Relaxed point defects in Cd3ZnS4 (P-43m)

Each is one defect in a periodic cell, named by the atoms that it adds and removes. Nearby atoms may have rearranged, and its site needn't be the most stable one. Unless it was free, the lattice is the bulk crystal's, which may come from another functional.

One S vacancy (Cd18S23Zn6, charge +2), relaxed in r2SCAN:
47
Lattice="-5.753 -5.753 5.753 -5.753 5.753 5.753 -5.753 0 -11.5061" pbc="T T T"
S -7.127 1.312 -7.129
Cd -8.281 -2.539 -6.071
Zn -5.7 0.043 -5.729
Cd -8.669 2.817 -5.729
S -10.143 1.301 -4.395
S -4.377 1.39 -4.408
S -12.886 4.363 -4.365
S -7.046 -1.308 -4.347
Cd -8.605 0.03 -2.857
Cd -2.906 -0.006 -2.913
Cd -11.472 2.817 -2.919
Cd -11.819 -2.543 -2.529
S -12.871 1.321 -1.369
S -7.109 1.385 -1.36
S -10.187 4.375 -1.369
S -10.099 -1.3 -1.297
S -4.377 -1.338 -1.346
Cd -8.601 -2.856 0.044
Zn -5.767 -0.003 -0.017
Cd -8.635 2.85 0.03
Zn -11.468 0.058 0.059
S -12.88 -1.368 1.311
S -4.418 1.361 1.33
S -7.12 4.401 1.349
S -7.096 -1.339 1.372
S -10.13 1.365 1.403
Cd -5.757 -2.895 2.835
Cd -2.943 0.026 2.822
Cd -5.782 2.842 2.833
Cd -11.485 -2.887 2.87
Cd -8.607 -0.012 2.903
Cd -11.45 2.887 2.896
Cd -14.044 -0.323 3.216
S -7.129 -4.384 4.374
S -10.157 -1.355 4.386
S -4.417 -1.382 4.382
S -12.816 1.41 4.441
S -7.095 1.355 4.409
S -4.375 4.357 4.368
Zn -6.13 5.368 5.379
Cd -8.678 -2.895 5.737
Cd -8.655 2.844 5.73
Zn -11.475 -0.014 5.778
Zn -5.756 -0.007 5.75
S -7.123 -1.389 7.083
S -10.146 1.359 7.109
Cd -8.661 0.015 8.583

One S vacancy (Cd18S23Zn6, charge -2), relaxed in r2SCAN:
47
Lattice="-5.753 -5.753 5.753 -5.753 5.753 5.753 -5.753 0 -11.5061" pbc="T T T"
S -6.943 -1.208 -10.24
Cd -8.536 -0.04 -8.599
S -10.047 -1.413 -7.072
S -7.077 1.409 -7.108
Cd -9.428 -3.682 -5.676
Zn -11.421 -0.073 -5.734
Zn -5.899 -0.094 -5.719
Cd -8.589 2.92 -5.723
S -7.292 -1.507 -4.477
S -10.148 1.393 -4.367
S -4.534 1.411 -4.411
S -12.616 -1.554 -4.324
Cd -2.987 0.015 -2.973
Cd -10.936 -3.234 -2.868
Cd -5.87 -2.845 -2.892
Cd -14.169 -0.113 -2.887
Cd -8.635 -0.07 -2.902
Cd -11.543 2.931 -2.848
S -4.393 -1.387 -1.373
S -7.12 1.37 -1.386
S -10.152 4.456 -1.355
S -10.185 -1.266 -1.261
S -12.927 1.439 -1.308
Cd -8.663 -2.868 -0.002
Zn -5.737 0.007 -0.035
Zn -11.592 0.077 0.048
Cd -8.66 2.899 -0.041
S -4.33 1.306 1.329
S -7.095 -1.34 1.359
S -10.144 1.403 1.408
S -7.107 4.382 1.361
S -13.056 -1.144 1.479
Cd -5.751 2.779 2.825
Cd -5.678 -2.847 2.866
Cd -11.611 -2.739 2.859
Cd -8.627 0.013 2.894
Cd -14.743 0.546 2.865
S -7.193 -4.379 4.222
S -4.337 4.289 4.25
S -10.113 -1.375 4.437
S -7.085 1.322 4.441
S -12.809 1.361 4.499
Cd -8.521 -2.884 5.781
Zn -11.427 0.031 5.817
Cd -8.524 2.961 5.79
S -9.991 1.354 7.163
Zn -11.244 0.237 11.235

One S vacancy (Cd18S23Zn6, charge +1, atomic moments summing to 0.4 μB), relaxed in r2SCAN:
47
Lattice="-5.753 -5.753 5.753 -5.753 5.753 5.753 -5.753 0 -11.5061" pbc="T T T"
Cd -8.665 -0.02 -8.59
S -7.076 1.369 -7.166
S -10.116 -1.438 -7.03
Zn -11.498 -0.018 -5.753
Zn -5.731 0.021 -5.779
Cd -8.616 2.843 -5.737
Cd -8.62 -2.911 -5.59
S -12.805 -1.426 -4.384
S -7.068 -1.327 -4.38
S -10.142 1.34 -4.388
S -4.424 1.413 -4.417
S -12.891 4.358 -4.364
Cd -14.335 -0.018 -2.89
Cd -8.589 0.03 -2.864
Cd -2.937 0.019 -2.933
Cd -11.485 2.844 -2.854
Cd -11.4 -2.846 -2.831
S -10.131 4.466 -1.439
S -10.099 -1.317 -1.323
S -4.367 -1.347 -1.347
S -12.907 1.371 -1.312
S -7.093 1.39 -1.345
Cd -8.591 -2.855 0.033
Zn -11.507 0.021 0.019
Zn -5.753 -0.007 -0.002
Cd -8.643 2.914 -0.034
S -10.133 1.381 1.349
S -7.077 -1.354 1.395
S -12.926 -1.3 1.357
S -4.383 1.329 1.368
S -7.125 4.405 1.359
Cd -5.775 2.838 2.831
Cd -5.706 -2.888 2.873
Cd -11.529 -2.828 2.874
Cd -8.623 0.011 2.872
Cd -14.377 0.155 2.854
Cd -11.466 2.891 2.883
S -7.137 -4.387 4.368
S -10.131 -1.355 4.397
S -7.098 1.349 4.407
S -12.832 1.397 4.414
S -4.379 4.36 4.372
Zn -6.103 5.4 5.416
Cd -8.664 2.825 5.749
Cd -8.651 -2.887 5.776
Zn -11.499 -0.016 5.753
S -10.134 1.316 7.134

One S vacancy (Cd18S23Zn6, charge -1, atomic moments summing to 0.5 μB), relaxed in r2SCAN:
47
Lattice="-5.753 -5.753 5.753 -5.753 5.753 5.753 -5.753 0 -11.5061" pbc="T T T"
S -6.976 -1.241 -10.201
Cd -8.57 -0.058 -8.559
S -7.046 1.407 -7.148
S -10.048 -1.47 -7.015
Zn -11.428 -0.067 -5.73
Zn -5.876 -0.082 -5.73
Cd -8.575 2.893 -5.732
Cd -9.286 -3.552 -5.483
S -7.277 -1.499 -4.492
S -10.144 1.389 -4.366
S -4.506 1.393 -4.404
S -12.659 -1.526 -4.327
Cd -11.024 -3.19 -2.97
Cd -5.835 -2.839 -2.913
Cd -14.206 -0.072 -2.905
Cd -8.611 -0.06 -2.902
Cd -2.944 0.032 -2.934
Cd -11.54 2.899 -2.822
S -4.386 -1.374 -1.374
S -7.118 1.371 -1.373
S -10.143 4.49 -1.405
S -10.184 -1.321 -1.321
S -12.972 1.435 -1.279
Cd -8.653 2.927 -0.051
Cd -8.656 -2.867 0.007
Zn -11.585 0.041 0.007
Zn -5.736 0.008 -0.021
S -7.094 -1.347 1.363
S -4.34 1.31 1.373
S -10.146 1.395 1.357
S -7.105 4.408 1.357
S -13.025 -1.182 1.451
Cd -14.69 0.462 2.772
Cd -5.746 2.838 2.845
Cd -11.588 -2.769 2.866
Cd -5.672 -2.844 2.857
Cd -8.625 0.032 2.874
S -7.133 -4.365 4.301
S -10.112 -1.362 4.417
S -7.066 1.328 4.427
S -12.855 1.37 4.43
Cd -8.568 -2.876 5.793
Zn -11.459 0.033 5.768
Cd -8.543 2.935 5.763
S -10.029 1.352 7.131
S -10.084 -1.4 10.068
Zn -11.374 0.111 11.326

One Cd vacancy (Cd17S24Zn6, charge -1, atomic moments summing to 0.7 μB), relaxed in r2SCAN:
47
Lattice="-5.753 -5.753 5.753 -5.753 5.753 5.753 -5.753 0 -11.5061" pbc="T T T"
Cd -8.52 0.061 -8.597
S -6.983 1.423 -7.163
Zn -5.804 0.015 -5.779
Cd -8.537 2.852 -5.807
Cd -8.725 -2.911 -5.701
Zn -11.514 -0.019 -5.739
S -12.743 -1.395 -4.367
S -7.143 -1.363 -4.397
S -4.406 1.347 -4.378
S -10.121 1.386 -4.423
S -10.287 -4.313 -4.33
Cd -5.795 -2.882 -2.865
Cd -14.279 -0.062 -2.904
Cd -8.73 -0.068 -2.859
Cd -2.873 0.003 -2.879
Cd -11.505 2.87 -2.88
Cd -5.774 2.878 -2.876
S -15.865 -1.358 -1.363
S -10.271 -1.398 -1.391
S -4.399 -1.371 -1.363
S -7.134 1.325 -1.373
S -12.888 1.388 -1.335
S -10.149 4.384 -1.345
Cd -8.726 -2.851 -0.058
Zn -17.193 0.028 0.025
Zn -11.5 -0.02 -0.017
Zn -5.753 -0.006 0.005
Cd -8.63 2.862 -0.009
S -7.128 -1.381 1.341
S -4.357 1.349 1.342
S -12.89 -1.326 1.395
S -10.159 1.367 1.375
S -7.105 4.38 1.357
Cd -14.494 0.069 2.83
Cd -5.728 -2.874 2.872
Cd -8.627 -0.003 2.874
Cd -5.704 2.875 2.861
S -7.096 -4.404 4.374
S -10.13 -1.379 4.406
S -4.366 -1.326 4.358
S -12.9 1.348 4.405
S -7.097 1.369 4.372
Zn -11.503 -0.005 5.745
Cd -8.53 -2.849 5.803
Cd -8.626 2.864 5.753
S -10.124 1.329 7.119
S -7.103 4.386 7.088

One interstitial S atom (Cd18S25Zn6, charge -2), relaxed in r2SCAN:
49
Lattice="-5.753 -5.753 5.753 -5.753 5.753 5.753 -5.753 0 -11.5061" pbc="T T T"
Cd -8.546 -0.038 -8.593
S -7.065 1.514 -7.253
Zn -5.6 0.224 -5.946
Cd -8.578 2.864 -5.714
Cd -8.706 -2.793 -5.542
S -10.436 -4.622 -4.672
S -6.896 -1.028 -4.642
S -12.82 -1.351 -4.361
S -10.14 1.349 -4.382
Cd -2.988 -0.034 -3.031
S -8.616 -2.893 -2.894
Cd -11.26 -2.796 -2.919
Cd -8.618 -0.138 -2.888
Cd -11.496 2.883 -2.86
Cd -5.989 -2.793 -2.848
Cd -14.274 -0.036 -2.722
S -10.072 4.451 -1.456
S -4.44 -1.353 -1.393
S -7.118 1.349 -1.372
S -12.942 1.52 -1.259
S -10.339 -1.046 -1.129
Cd -8.538 -2.79 -0.217
Zn -5.739 0.016 -0.009
Cd -8.685 2.859 -0.043
Zn -11.645 0.193 0.183
S -10.057 -4.219 1.263
S -7.091 -1.336 1.355
S -4.319 1.299 1.353
S -7.121 4.236 1.431
S -12.938 -1.304 1.455
S -10.196 1.498 1.491
Cd -8.709 -0.038 2.844
Cd -11.513 -2.868 2.863
Cd -5.752 -2.894 2.88
Cd -14.384 0.25 2.874
Cd -5.751 2.704 2.878
S -7.192 -4.489 4.247
S -4.392 4.244 4.328
S -10.049 -1.493 4.446
S -4.409 -1.34 4.403
S -7.183 1.297 4.402
S -12.588 1.134 4.674
Zn -5.92 5.536 5.575
Cd -8.782 2.782 5.715
Cd -8.482 -2.962 5.788
Zn -5.764 0.014 5.762
Zn -11.358 -0.214 5.941
S -7.222 4.247 7.066
S -10.072 1.263 7.263

One interstitial S atom (Cd18S25Zn6, charge -1, atomic moments summing to 0.7 μB), relaxed in r2SCAN:
49
Lattice="-5.753 -5.753 5.753 -5.753 5.753 5.753 -5.753 0 -11.5061" pbc="T T T"
Cd -8.558 -0.008 -8.601
S -7.062 1.459 -7.179
Zn -5.585 0.211 -5.836
Cd -8.677 -2.812 -5.705
Zn -11.513 0.038 -5.732
Cd -8.582 2.868 -5.71
S -10.471 -4.628 -4.651
S -6.915 -1.08 -4.558
S -12.831 -1.338 -4.372
S -10.133 1.367 -4.369
S -8.771 -3.086 -3.161
Cd -2.976 -0.037 -2.972
Cd -11.38 -2.814 -2.9
Cd -5.974 -2.826 -2.872
Cd -8.608 -0.093 -2.898
Cd -11.49 2.893 -2.854
Cd -14.295 -0.023 -2.755
S -4.451 -1.368 -1.387
S -7.112 1.357 -1.363
S -10.1 4.443 -1.397
S -12.881 1.45 -1.277
S -10.23 -1.135 -1.18
Cd -8.532 -2.8 -0.152
Zn -5.735 0.015 -0.004
Cd -8.649 2.871 -0.024
Zn -11.537 0.147 0.155
S -10.047 -4.217 1.323
S -12.882 -1.317 1.416
S -7.086 -1.325 1.373
S -4.327 1.316 1.352
S -7.115 4.305 1.417
S -10.162 1.483 1.477
Cd -11.501 -2.851 2.905
Cd -5.762 -2.877 2.898
Cd -8.675 -0.019 2.874
Cd -14.392 0.104 2.861
Cd -5.757 2.745 2.852
S -7.18 -4.468 4.294
S -4.381 4.26 4.332
S -4.411 -1.317 4.401
S -7.156 1.334 4.407
S -10.081 -1.418 4.462
S -12.664 1.216 4.617
Zn -5.946 5.487 5.545
Cd -8.763 2.803 5.717
Cd -8.527 -2.924 5.781
Zn -11.389 -0.107 5.93
S -7.211 4.267 7.086
S -10.084 1.308 7.259

S in place of one Cd atom (Cd17S25Zn6, charge +4), loosely relaxed in r2SCAN:
48
Lattice="-5.753 -5.753 5.753 -5.753 5.753 5.753 -5.753 0 -11.5061" pbc="T T T"
S -6.905 1.713 -7.427
Cd -8.585 -2.702 -5.821
Cd -8.655 3.045 -5.689
Zn -5.458 -0.205 -5.507
S -7.049 -1.389 -4.375
S -10.069 1.373 -4.427
S -4.437 1.442 -4.353
S -12.829 4.349 -4.384
S -12.643 -1.639 -4.094
S -10.344 -4.015 -4.047
Cd -8.584 -0.017 -2.958
S -11.514 -2.827 -2.86
Cd -2.875 0.05 -2.875
Cd -11.498 2.812 -2.878
Cd -14.434 -0.004 -2.784
Cd -5.797 2.884 -2.749
S -10.373 -1.617 -1.625
S -4.343 -1.335 -1.355
S -7.189 1.285 -1.365
S -10.175 4.349 -1.369
S -12.933 1.375 -1.328
Cd -8.564 -3.012 0.027
Zn -5.789 -0.057 -0.049
Cd -8.605 2.855 0.002
Zn -11.77 0.231 0.267
S -7.154 -1.388 1.297
S -10.103 1.309 1.345
S -4.496 1.357 1.339
S -7.162 4.423 1.35
S -12.931 -1.307 1.473
Cd -5.71 -2.872 2.745
Cd -2.896 0.012 2.656
Cd -5.873 2.86 2.83
Cd -8.63 -0.093 2.877
Cd -11.382 2.855 2.91
Cd -14.364 0.025 3.094
S -4.328 -1.313 4.282
S -7.059 -4.314 4.357
S -7.153 1.317 4.4
S -12.76 1.364 4.414
S -4.45 4.353 4.374
S -10.103 -1.388 4.459
Zn -5.464 0.265 5.455
Zn -6.041 5.537 5.5
Cd -8.699 -3.024 5.716
Cd -8.65 2.858 5.748
Zn -11.47 -0.051 5.8
S -10.066 1.287 7.117

S in place of one Cd atom (Cd17S25Zn6, charge +3, atomic moments summing to 0.7 μB), loosely relaxed in r2SCAN:
48
Lattice="-5.753 -5.753 5.753 -5.753 5.753 5.753 -5.753 0 -11.5061" pbc="T T T"
S -7.026 1.665 -7.577
S -10.073 -1.373 -7.184
Zn -11.24 0.157 -5.964
Cd -8.583 -2.815 -5.789
Cd -8.667 3.059 -5.7
Zn -5.442 -0.276 -5.483
S -7.095 -1.384 -4.371
S -10.047 1.368 -4.433
S -4.419 1.407 -4.378
S -12.855 4.33 -4.39
S -10.423 -4.23 -4.276
S -12.744 -1.679 -4.264
S -11.626 -2.938 -3.037
Cd -8.568 0.021 -2.876
Cd -2.89 0.019 -2.869
Cd -11.512 2.801 -2.889
Cd -14.41 -0.022 -2.802
S -7.1 1.354 -1.359
S -10.15 4.34 -1.389
S -4.376 -1.348 -1.344
S -12.893 1.336 -1.337
S -10.073 -1.215 -1.237
Zn -0.195 -0.041 -0.063
Cd -8.611 -2.892 0.018
Zn -5.782 -0.034 -0.014
Cd -8.584 2.85 0.014
Zn -11.516 0.073 0.081
S -7.105 -1.38 1.357
S -12.898 -1.276 1.405
S -10.107 1.369 1.385
S -4.51 1.38 1.369
S -7.144 4.409 1.377
Cd -2.944 -0.034 2.667
Cd -5.722 -2.916 2.803
Cd -11.532 -2.84 2.91
Cd -8.609 -0.039 2.874
Cd -11.46 2.849 2.929
Cd -5.849 2.888 2.911
Cd -14.37 0.028 3.009
S -7.123 -4.34 4.367
S -10.144 -1.34 4.414
S -7.12 1.298 4.445
S -12.844 1.376 4.432
S -4.466 4.433 4.425
Cd -8.766 -2.989 5.686
Cd -8.657 2.85 5.743
Zn -11.516 -0.029 5.787
S -10.081 1.279 7.116

S in place of one Zn atom (Cd18S25Zn5, charge +4), loosely relaxed in r2SCAN:
48
Lattice="-5.753 -5.753 5.753 -5.753 5.753 5.753 -5.753 0 -11.5061" pbc="T T T"
S -7.112 1.351 -7.091
Cd -8.497 -2.779 -5.874
S -11.497 -5.732 -5.748
Zn -5.752 0.007 -5.667
Cd -8.531 2.802 -5.577
S -10.309 -4.535 -4.579
S -7.128 -1.359 -4.371
S -10.164 1.342 -4.413
S -4.392 1.386 -4.368
Cd -2.977 -0.112 -2.96
Cd -8.611 0.005 -2.853
Cd -5.758 2.867 -2.852
Cd -11.618 -2.779 -2.754
Cd -11.294 2.75 -2.725
S -10.114 -1.376 -1.37
S -4.429 -1.318 -1.34
S -12.847 1.331 -1.349
S -7.135 1.382 -1.349
S -10.175 4.451 -1.34
Cd -8.629 -2.905 -0.002
Zn -11.415 -0.011 0.011
Zn -5.848 -0.011 0.002
Cd -8.634 2.891 0.004
S -1.165 -1.129 1.146
S -12.835 -1.33 1.341
S -4.415 1.347 1.345
S -7.102 4.442 1.341
S -7.139 -1.389 1.375
S -10.13 1.381 1.356
Cd -5.666 -2.813 2.777
Cd -8.644 -0.005 2.844
Cd -5.936 2.789 2.752
Cd -11.5 2.874 2.856
Cd -14.252 -0.138 2.992
Cd -3.037 0.185 3.026
S -10.125 -1.366 4.372
S -4.411 -1.392 4.406
S -7.09 1.338 4.401
S -12.854 1.383 4.377
S -6.963 -4.522 4.522
Cd -8.78 2.747 5.528
Zn -11.509 -0.015 5.683
Cd -8.721 -2.82 5.827
Zn -5.76 -0.019 5.759
S -7.113 -1.39 7.102
S -10.158 1.342 7.092
Cd -8.516 0.154 8.505
S -10.321 -1.147 10.304

S in place of one Zn atom (Cd18S25Zn5, charge +3, atomic moments summing to 0.7 μB), loosely relaxed in r2SCAN:
48
Lattice="-5.753 -5.753 5.753 -5.753 5.753 5.753 -5.753 0 -11.5061" pbc="T T T"
S -7.102 1.316 -7.131
S -10.175 4.465 -6.89
Cd -8.559 -2.844 -5.858
Zn -11.523 -0.04 -5.728
Zn -5.78 -0.05 -5.713
S -11.398 5.671 -5.662
Cd -8.496 2.766 -5.594
S -10.174 -4.621 -4.459
S -12.585 4.497 -4.494
S -7.145 -1.405 -4.385
S -10.132 1.302 -4.408
S -4.455 1.379 -4.44
Cd -2.981 -0.013 -2.964
Cd -8.589 -0.015 -2.85
Cd -14.315 0.108 -2.933
Cd -11.589 -2.841 -2.827
Cd -11.306 2.774 -2.781
S -10.14 -1.387 -1.407
S -4.412 -1.318 -1.352
S -12.83 1.343 -1.363
S -7.11 1.391 -1.375
S -10.136 4.398 -1.314
Cd -8.654 -2.877 -0.003
Zn -11.424 -0.014 -0.008
Zn -5.8 0.027 -0.017
Cd -8.594 2.865 0.034
S -12.817 -1.339 1.341
S -7.158 -1.313 1.316
S -10.136 1.373 1.352
S -4.423 1.392 1.367
S -7.106 4.437 1.377
Cd -5.766 -2.787 2.767
Cd -5.886 2.849 2.838
Cd -11.476 -2.866 2.888
Cd -8.64 0.014 2.862
Cd -11.492 2.872 2.866
Cd -14.231 -0.143 3.017
Cd -3.041 0.148 2.992
S -7.349 -4.159 4.171
S -4.421 -1.4 4.399
S -10.181 -1.291 4.38
S -7.089 1.345 4.421
S -12.855 1.401 4.409
Cd -8.754 2.781 5.574
Cd -8.74 -2.793 5.765
Zn -11.523 0.026 5.758
S -7.141 -1.389 7.125
S -10.142 1.379 7.132

Cd in place of one S atom (Cd19S23Zn6, charge +4), relaxed in r2SCAN:
48
Lattice="-5.753 -5.753 5.753 -5.753 5.753 5.753 -5.753 0 -11.5061" pbc="T T T"
Cd -5.735 0.053 -8.724
S -7.143 1.362 -7.139
Cd -8.296 -2.563 -6.056
Zn -5.689 0.066 -5.577
Cd -8.769 2.998 -5.646
S -10.084 1.271 -4.468
S -7.044 -1.323 -4.361
Cd -8.576 0.028 -2.875
Cd -2.889 0.024 -2.935
Cd -11.47 2.58 -2.911
Cd -11.85 -2.353 -2.482
S -4.344 -1.297 -1.368
S -7.06 1.386 -1.432
S -10.138 4.394 -1.416
S -10.056 -1.252 -1.284
S -12.89 1.281 -1.323
Zn -5.767 0 -0.058
Cd -8.554 -2.819 0.019
Zn -11.41 0.08 0.081
Cd -8.458 2.74 0.106
S -10.072 -4.318 1.322
S -12.808 -1.382 1.29
S -7.081 -1.296 1.347
S -4.442 1.404 1.267
S -7.114 4.449 1.319
S -10.104 1.419 1.396
Cd -5.803 -2.875 2.804
Cd -3.206 0.006 2.834
Cd -5.794 2.869 2.784
Cd -11.403 -2.874 2.87
Cd -8.594 -0.001 2.878
Cd -11.417 2.926 2.891
Cd -13.825 -0.351 3.263
S -7.153 -4.342 4.36
S -4.459 -1.44 4.426
S -10.142 -1.304 4.375
S -7.065 1.378 4.375
S -12.756 1.462 4.452
Zn -6.167 5.379 5.245
Cd -8.777 2.723 5.562
Cd -8.683 -2.848 5.716
Zn -5.781 -0.001 5.728
Zn -11.444 0.017 5.777
S -7.138 -1.354 7.065
S -10.152 1.391 7.127
S -7.132 4.36 7.096
Cd -8.66 0.044 8.555
S -10.142 -1.369 10.063

Cd in place of one S atom (Cd19S23Zn6, charge -2), relaxed in r2SCAN:
48
Lattice="-5.753 -5.753 5.753 -5.753 5.753 5.753 -5.753 0 -11.5061" pbc="T T T"
S -9.997 -1.473 -7.051
S -7.406 1.287 -6.862
Zn -11.431 -0.094 -5.808
Zn -5.82 -0.106 -5.796
Cd -8.728 3.026 -5.617
Cd -8.483 -3.34 -5.466
Cd -11.077 -3.848 -4.592
S -4.494 1.456 -4.542
S -12.68 -1.508 -4.426
S -7.056 -1.393 -4.352
S -10.192 1.352 -4.384
Cd -3.056 -0.057 -3.134
Cd -14.2 -0.133 -2.917
Cd -8.648 -0.037 -2.931
Cd -11.469 2.967 -2.896
Cd -5.76 -2.886 -2.794
Cd -10.964 -3.478 -1.934
S -12.73 1.319 -1.464
S -10.083 4.528 -1.481
S -4.341 -1.358 -1.355
S -7.096 1.359 -1.413
S -10.039 -1.208 -1.145
Zn -0.206 -0.016 -0.288
Cd -8.699 2.89 -0.151
Zn -5.705 0.04 -0.044
Cd -8.463 -2.812 0.082
Zn -11.533 0.045 0.097
S -4.321 1.368 1.303
S -7.129 4.31 1.297
S -6.964 -1.298 1.428
S -10.118 1.434 1.398
S -13 -1.173 1.47
Cd -14.569 0.807 2.633
Cd -11.586 -2.798 2.801
Cd -5.739 2.818 2.815
Cd -5.617 -2.907 2.923
Cd -8.617 0.012 2.854
Cd -2.863 -0.042 2.863
S -7.315 -4.418 4.055
S -10.12 -1.383 4.359
S -7.06 1.318 4.378
S -12.781 1.346 4.511
Cd -8.528 -2.882 5.687
Zn -11.453 -0.062 5.783
Cd -8.634 2.775 5.753
S -7.156 4.354 7.025
S -10.071 1.248 7.157
S -10.18 -1.358 10.053

Cd in place of one S atom (Cd19S23Zn6, charge -4), relaxed in r2SCAN:
48
Lattice="-5.753 -5.753 5.753 -5.753 5.753 5.753 -5.753 0 -11.5061" pbc="T T T"
Cd -8.415 0.108 -8.729
S -6.948 1.485 -7.24
Zn -5.675 0.088 -5.904
Cd -8.496 2.79 -5.765
Cd -8.812 -2.504 -5.491
Cd -10.315 -4.473 -4.722
S -6.971 -1.089 -4.364
S -10.148 1.406 -4.407
Cd -11.082 -2.613 -3.046
Cd -5.95 -2.884 -2.919
Cd -2.922 -0.002 -2.93
Cd -8.639 0.081 -2.871
Cd -11.556 2.768 -2.794
Cd -14.432 0.092 -2.64
S -4.446 -1.425 -1.427
S -7.055 1.373 -1.319
S -10.136 4.286 -1.313
S -10.067 -1.125 -1.178
S -12.922 1.455 -1.163
Cd -8.561 -2.845 -0.097
Zn -5.722 -0.062 -0.033
Cd -8.683 2.78 0.029
Zn -11.605 0.051 0.117
S -4.29 1.304 1.193
S -10.065 -4.357 1.266
S -12.83 -1.428 1.447
S -7.052 -1.381 1.388
S -7.147 4.294 1.362
S -10.176 1.357 1.493
Cd -5.75 2.659 2.704
Cd -14.536 0.139 2.818
Cd -11.416 -2.922 2.866
Cd -8.659 -0.105 2.874
Cd -5.708 -2.852 3.095
S -4.42 -1.011 4.245
S -4.378 4.067 4.23
S -7.164 -4.51 4.348
S -7.23 1.393 4.322
S -10.111 -1.422 4.47
S -12.806 1.281 4.459
Zn -5.82 0.117 5.73
Cd -8.86 2.712 5.75
Zn -5.783 5.282 5.682
Cd -8.405 -2.849 5.797
Zn -11.515 -0.066 5.815
S -7.274 4.109 7.088
S -7.193 -1.109 7.157
S -10.274 1.295 7.252

Cd in place of one S atom (Cd19S23Zn6, charge +1, atomic moments summing to 0.5 μB), relaxed in r2SCAN:
48
Lattice="-5.753 -5.753 5.753 -5.753 5.753 5.753 -5.753 0 -11.5061" pbc="T T T"
S -7.159 1.336 -7.145
S -10.115 -1.465 -7.014
Zn -11.489 -0.023 -5.752
Zn -5.681 0.057 -5.827
Cd -8.36 -2.779 -5.72
Cd -8.675 2.873 -5.735
Cd -10.319 -4.47 -4.505
S -4.407 1.427 -4.457
S -6.96 -1.26 -4.365
S -10.142 1.325 -4.393
Cd -2.971 -0.025 -2.992
Cd -8.576 0.028 -2.895
Cd -11.469 2.873 -2.901
Cd -14.405 -0.005 -2.845
Cd -11.709 -2.625 -2.609
S -10.096 4.479 -1.477
S -12.826 1.335 -1.361
S -7.093 1.372 -1.36
S -10.062 -1.309 -1.325
S -4.364 -1.346 -1.344
Cd -8.643 2.901 -0.062
Cd -8.563 -2.849 0.036
Zn -11.454 0.022 0.036
Zn -5.744 -0.003 -0.008
S -12.86 -1.353 1.323
S -7.13 4.363 1.35
S -7.073 -1.333 1.388
S -4.394 1.337 1.37
S -10.114 1.388 1.356
Cd -11.499 -2.867 2.879
Cd -5.744 -2.884 2.882
Cd -2.947 -0.064 2.876
Cd -8.625 -0.002 2.878
Cd -14.143 0.109 2.938
Cd -5.782 2.833 2.853
Cd -11.443 2.886 2.895
S -7.243 -4.391 4.269
S -10.142 -1.358 4.394
S -7.094 1.322 4.406
S -4.452 4.378 4.399
S -12.736 1.418 4.497
Zn -6.134 5.554 5.536
Cd -8.665 -2.911 5.746
Cd -8.694 2.775 5.721
Zn -11.472 -0.054 5.811
S -7.129 -1.378 7.102
S -7.22 4.283 7.128
S -10.154 1.321 7.161

Cd in place of one S atom (Cd19S23Zn6, charge +3, atomic moments summing to 0.5 μB), relaxed in r2SCAN:
48
Lattice="-5.753 -5.753 5.753 -5.753 5.753 5.753 -5.753 0 -11.5061" pbc="T T T"
S -7.107 -1.36 -10.085
Cd -5.397 0.365 -9.017
S -7.136 1.306 -7.153
Cd -8.336 -2.586 -6.01
Cd -8.687 2.9 -5.71
Zn -5.738 0.036 -5.642
S -10.108 1.297 -4.432
S -4.372 1.407 -4.431
S -7.063 -1.333 -4.329
Cd -8.598 0.034 -2.851
Cd -2.909 0.015 -2.934
Cd -11.486 2.674 -2.893
Cd -11.71 -2.522 -2.626
S -4.356 -1.313 -1.351
S -7.081 1.387 -1.39
S -10.201 4.401 -1.407
S -10.086 -1.282 -1.289
S -12.903 1.298 -1.332
Cd -8.58 -2.839 0.031
Zn -5.767 -0.001 -0.028
Cd -8.55 2.829 0.034
Zn -11.454 0.058 0.06
S -12.841 -1.377 1.307
S -4.427 1.382 1.307
S -7.12 4.431 1.332
S -7.092 -1.319 1.365
S -10.115 1.401 1.37
Cd -5.788 -2.895 2.819
Cd -5.799 2.858 2.802
Cd -11.446 -2.873 2.876
Cd -8.603 0.014 2.882
Cd -3.102 0.003 2.861
Cd -11.419 2.895 2.901
Cd -13.993 -0.225 3.15
S -4.387 4.355 4.342
S -7.152 -4.372 4.365
S -4.461 -1.427 4.424
S -10.14 -1.324 4.376
S -7.083 1.379 4.399
S -12.778 1.433 4.455
Zn -6.114 5.402 5.334
Cd -8.679 -2.868 5.727
Zn -5.773 0.004 5.748
Cd -8.701 2.807 5.661
Zn -11.454 -0.004 5.776
S -7.139 -1.361 7.076
S -10.137 1.376 7.12
Cd -8.664 0.015 8.583

Cd in place of one S atom (Cd19S23Zn6, charge -1, atomic moments summing to 0.5 μB), relaxed in r2SCAN:
48
Lattice="-5.753 -5.753 5.753 -5.753 5.753 5.753 -5.753 0 -11.5061" pbc="T T T"
S -10.017 -1.329 -7.219
S -7.321 1.331 -6.922
Cd -8.614 -3.04 -5.785
Zn -11.435 -0.095 -5.807
Zn -5.881 -0.103 -5.725
Cd -8.719 2.998 -5.625
Cd -10.883 -3.893 -4.606
S -4.524 1.458 -4.504
S -12.584 -1.604 -4.425
S -10.181 1.332 -4.387
S -7.153 -1.443 -4.337
Cd -3.038 -0.03 -3.097
Cd -14.153 -0.203 -2.964
Cd -8.687 -0.049 -2.884
Cd -11.502 2.905 -2.905
Cd -5.782 -2.893 -2.788
Cd -10.871 -3.438 -1.923
S -4.356 -1.357 -1.37
S -12.799 1.306 -1.431
S -7.113 1.355 -1.42
S -10.183 4.415 -1.36
S -10.082 -1.199 -1.092
Zn -5.705 0.04 -0.057
Cd -8.664 2.854 -0.079
Cd -8.476 -2.812 0.122
Zn -11.579 0.079 0.147
S -4.326 1.408 1.253
S -7.127 4.333 1.317
S -6.966 -1.292 1.419
S -10.137 1.423 1.429
S -13.088 -1.121 1.505
Cd -11.62 -2.766 2.822
Cd -2.792 0.063 2.755
Cd -5.749 2.804 2.809
Cd -5.6 -2.923 2.858
Cd -8.605 0.011 2.866
Cd -14.681 0.518 2.909
S -7.248 -4.414 4.083
S -10.125 -1.377 4.353
S -7.062 1.321 4.394
S -12.796 1.348 4.53
Zn -5.882 5.708 5.426
Cd -8.513 -2.859 5.655
Cd -8.625 2.816 5.739
Zn -11.442 -0.056 5.788
S -7.091 4.375 7.003
S -10.015 1.232 7.141
S -10.133 -1.393 10.022
